Relaxed point defects in CdSiTe3 (C2221)

Each is one defect in a periodic cell, named by the atoms that it adds and removes. Nearby atoms may have rearranged, and its site needn't be the most stable one. Unless it was free, the lattice is the bulk crystal's, which may come from another functional.

One Te vacancy (Cd10Si10Te29, charge +2), relaxed in r2SCAN+rVV10:
49
Lattice="3.2928 8.0255 -6.3686 3.2928 -8.0255 -6.3686 -13.1711 0 -6.3686" pbc="T T T"
Si -7.35 -0.321 -16.97
Te -5.041 -0.218 -15.994
Te -7.903 2.143 -16.027
Si 0.01 1.239 -14.375
Cd -6.656 -3.68 -14.346
Si -6.317 1.108 -14.245
Te -4.627 2.379 -12.987
Te -8.12 -5.736 -12.891
Te -1.559 0.07 -12.759
Te 1.673 -2.246 -12.651
Te -8.071 0.216 -12.679
Te -4.945 -2.265 -12.588
Cd -9.663 -3.996 -11.374
Si 0.008 -1.093 -11.167
Cd -0.127 3.841 -11.215
Cd -3.243 -4.004 -11.109
Si -6.589 -1.1 -11.1
Cd -5.907 3.126 -10.669
Te -5.016 5.596 -9.669
Te -4.92 -5.642 -9.552
Te -8.262 -2.273 -9.632
Te -1.612 -2.248 -9.623
Te -5.099 0.216 -9.488
Te 1.496 0.159 -9.471
Te 4.573 -2.159 -9.368
Te -8.327 2.484 -9.406
Te -1.722 2.437 -9.346
Cd 2.696 3.072 -8.858
Cd -6.417 -3.749 -8.131
Cd 0.02 -3.913 -8.022
Si -0.121 1.237 -7.82
Si -6.738 1.291 -7.83
Cd -3.359 4.216 -7.837
Te 2.015 7.445 -6.648
Te -1.624 -5.639 -6.493
Te 1.72 -2.341 -6.384
Te -4.971 2.375 -6.386
Te 1.631 2.358 -6.378
Te -4.907 -2.292 -6.292
Te -8.229 -0.059 -6.317
Te -1.619 -0.096 -6.304
Si 0.065 -1.276 -4.817
Si -6.609 -1.242 -4.762
Cd -0.036 4.036 -4.746
Te -1.592 -2.524 -3.351
Te 1.616 -0.093 -3.203
Te -5.036 -0.03 -3.198
Te -1.622 2.324 -3.111
Si 0.06 1.155 -1.645

One Te vacancy (Cd10Si10Te29), relaxed in r2SCAN+rVV10:
49
Lattice="3.2928 8.0255 -6.3686 3.2928 -8.0255 -6.3686 -13.1711 0 -6.3686" pbc="T T T"
Si -6.61 -1.268 -17.432
Te -5.071 -0.059 -15.822
Te -8.242 2.343 -15.751
Si -0.03 1.155 -14.542
Cd -6.583 -3.938 -14.201
Si -6.604 1.185 -14.22
Te -1.562 -0.104 -12.937
Te -8.226 -5.712 -12.707
Te 1.642 -2.386 -12.717
Te 5.023 -0.064 -12.698
Te -4.915 2.319 -12.727
Te -8.181 0.064 -12.578
Te -5.002 -2.298 -12.519
Te -8.238 5.503 -12.484
Si -0.011 -1.19 -11.236
Cd -0.003 3.844 -11.188
Cd -9.895 -4.11 -11.062
Cd -3.266 -4.065 -11.131
Si -6.633 -1.169 -10.968
Cd -6.619 3.724 -10.901
Te -4.855 5.962 -10.204
Te -5.012 -5.735 -9.667
Te -1.649 -2.276 -9.654
Te 4.905 -2.439 -9.566
Te 1.508 0.065 -9.632
Te -8.295 -2.341 -9.467
Te -1.743 2.394 -9.529
Te 1.642 -5.683 -9.423
Te -5.015 0.016 -9.413
Te -8.126 2.166 -8.986
Cd -3.388 4.418 -8.289
Cd -6.578 -4.027 -7.984
Cd -0.013 -3.875 -7.992
Si -0.068 1.24 -8.015
Cd 3.27 4.146 -7.94
Si -6.405 0.944 -7.463
Te -1.703 -5.708 -6.614
Te -4.764 -2.427 -6.52
Te 1.606 2.351 -6.498
Te -4.757 2.59 -6.453
Te -1.567 0.01 -6.376
Te 1.662 -2.374 -6.264
Si -6.396 -0.866 -5.371
Si 0 -1.196 -4.778
Cd -0.029 3.885 -4.783
Te -4.982 0.08 -3.446
Te -1.675 -2.391 -3.312
Te 1.547 -0.018 -3.136
Si -0.002 1.196 -1.524

One Te vacancy (Cd10Si10Te29, charge -2), relaxed in r2SCAN+rVV10:
49
Lattice="3.2928 8.0255 -6.3686 3.2928 -8.0255 -6.3686 -13.1711 0 -6.3686" pbc="T T T"
Si -6.552 -1.199 -17.535
Te -5.003 0.028 -15.95
Te -8.235 2.411 -15.856
Cd -6.497 -3.972 -14.456
Si -6.561 1.246 -14.362
Si 0.074 1.181 -14.299
Te -4.94 2.469 -12.895
Te -8.199 -5.637 -12.846
Te -8.076 -0.041 -12.804
Te -4.869 -2.465 -12.711
Te -1.541 0.026 -12.692
Te 5.022 -0.009 -12.735
Te 1.561 -2.486 -12.609
Te -8.159 5.674 -12.631
Cd -3.231 -4.26 -11.218
Si -6.447 -1.203 -11.211
Cd -0.149 4.017 -11.228
Cd -9.805 -4.071 -11.11
Si -0.028 -1.243 -11.111
Cd -6.587 3.864 -10.987
Te -8.131 -2.305 -9.656
Te 4.951 -2.349 -9.665
Te -4.971 0.118 -9.713
Te -4.937 5.669 -9.663
Te -1.707 -2.407 -9.639
Te 1.549 -0.028 -9.536
Te -8.303 2.239 -9.548
Te -4.907 -5.709 -9.448
Te 1.635 -5.654 -9.445
Te -1.642 2.462 -9.393
Si 0.018 1.248 -7.964
Cd -0.024 -3.898 -7.936
Cd -6.452 -3.837 -7.941
Si -6.825 0.693 -7.902
Cd -3.565 4.035 -7.89
Cd 3.318 4.176 -7.944
Te -5.047 2.095 -6.497
Te -1.653 -5.605 -6.375
Te -1.543 0.027 -6.377
Te 1.716 2.356 -6.45
Te 1.676 -2.351 -6.262
Te -4.973 -2.165 -6.278
Si -6.773 -0.762 -4.89
Si 0.002 -1.192 -4.773
Cd 0.026 3.89 -4.769
Te -1.653 -2.369 -3.299
Te 1.555 0.012 -3.177
Te -4.996 -0.132 -3.029
Si -0.004 1.219 -1.573

One Te vacancy (Cd10Si10Te29, charge +1, atomic moments summing to 0.6 μB), relaxed in r2SCAN+rVV10:
49
Lattice="3.2928 8.0255 -6.3686 3.2928 -8.0255 -6.3686 -13.1711 0 -6.3686" pbc="T T T"
Si -6.613 -1.245 -17.416
Te -5.053 -0.075 -15.788
Te -8.219 2.336 -15.715
Si -0.032 1.151 -14.558
Cd -6.61 -3.953 -14.194
Si -6.587 1.166 -14.189
Te -1.561 -0.113 -12.963
Te -8.213 -5.736 -12.693
Te 1.658 -2.381 -12.732
Te 5.016 -0.047 -12.682
Te -4.909 2.292 -12.659
Te -5.006 -2.309 -12.509
Te -8.172 0.068 -12.528
Te -8.258 5.528 -12.493
Si 0.004 -1.181 -11.255
Cd 0.046 3.861 -11.219
Cd -9.9 -4.123 -11.071
Cd -3.25 -4.048 -11.125
Si -6.657 -1.228 -10.955
Cd -6.666 3.76 -10.919
Te -4.838 5.972 -10.228
Te -5.011 -5.744 -9.695
Te -1.629 -2.266 -9.667
Te 1.52 0.074 -9.651
Te 4.907 -2.431 -9.554
Te -1.742 2.395 -9.588
Te 1.651 -5.681 -9.421
Te -8.322 -2.361 -9.433
Te -5.02 -0.096 -9.28
Te -8.114 2.143 -8.979
Cd -3.339 4.424 -8.311
Cd -6.618 -4.101 -7.997
Cd 0.013 -3.866 -8
Si -0.072 1.243 -8.042
Cd 3.252 4.143 -7.944
Si -6.437 0.987 -7.397
Te -1.702 -5.701 -6.647
Te -4.819 -2.376 -6.59
Te 1.592 2.352 -6.51
Te -4.74 2.6 -6.452
Te -1.571 0.02 -6.391
Te 1.671 -2.368 -6.263
Si -6.436 -0.808 -5.386
Si 0.004 -1.179 -4.789
Cd -0.022 3.89 -4.776
Te -4.974 0.079 -3.484
Te -1.683 -2.366 -3.323
Te 1.549 -0.017 -3.135
Si 0 1.192 -1.518

One Te vacancy (Cd10Si10Te29, charge -1, atomic moments summing to 0.5 μB), relaxed in r2SCAN+rVV10:
49
Lattice="3.2928 8.0255 -6.3686 3.2928 -8.0255 -6.3686 -13.1711 0 -6.3686" pbc="T T T"
Si -6.152 -1.511 -17.386
Te -8.148 -2.324 -15.973
Te -4.891 0.033 -15.725
Cd -6.624 -3.942 -14.25
Si -0.018 1.156 -14.302
Si -6.603 1.274 -14.336
Te -1.585 -0.127 -12.769
Te -8.153 0 -12.76
Te 1.66 2.286 -12.789
Te -8.142 -5.754 -12.722
Te 5.384 -0.374 -12.677
Te -5.434 2.864 -12.73
Te -4.922 -2.404 -12.592
Te 1.662 -2.438 -12.583
Cd -7.794 4.498 -11.886
Si -6.59 -1.181 -11.16
Cd -9.861 -4.182 -11.125
Cd -3.327 -4.19 -11.088
Si -0.014 -1.261 -11.118
Cd -0.006 3.91 -11.141
Te -5.019 5.527 -10.014
Te -8.204 -2.389 -9.662
Te -1.641 -2.441 -9.593
Te -5.036 0.089 -9.621
Te 4.866 2.281 -9.554
Te -8.266 2.552 -9.562
Te -11.473 -0.105 -9.533
Te 1.525 -0.009 -9.545
Te -5.004 -5.671 -9.361
Te -1.683 2.412 -9.423
Si -6.617 1.352 -8.094
Cd -3.399 4.306 -8.048
Cd 0.038 -3.997 -7.925
Si -0.014 1.231 -7.944
Cd -6.637 -3.894 -7.822
Cd 3.56 4.18 -7.832
Te -8.126 0.101 -6.456
Te -4.948 2.444 -6.537
Te 1.695 2.387 -6.485
Te 1.723 -2.404 -6.305
Te -4.854 -2.295 -6.322
Te -1.516 -0.009 -6.31
Si -6.593 -1.168 -4.854
Si 0.087 -1.249 -4.768
Cd 0.106 3.868 -4.673
Te -1.522 -2.461 -3.269
Te -5.051 -0.006 -3.2
Te -1.543 2.26 -2.987
Si 0.146 1.065 -1.524
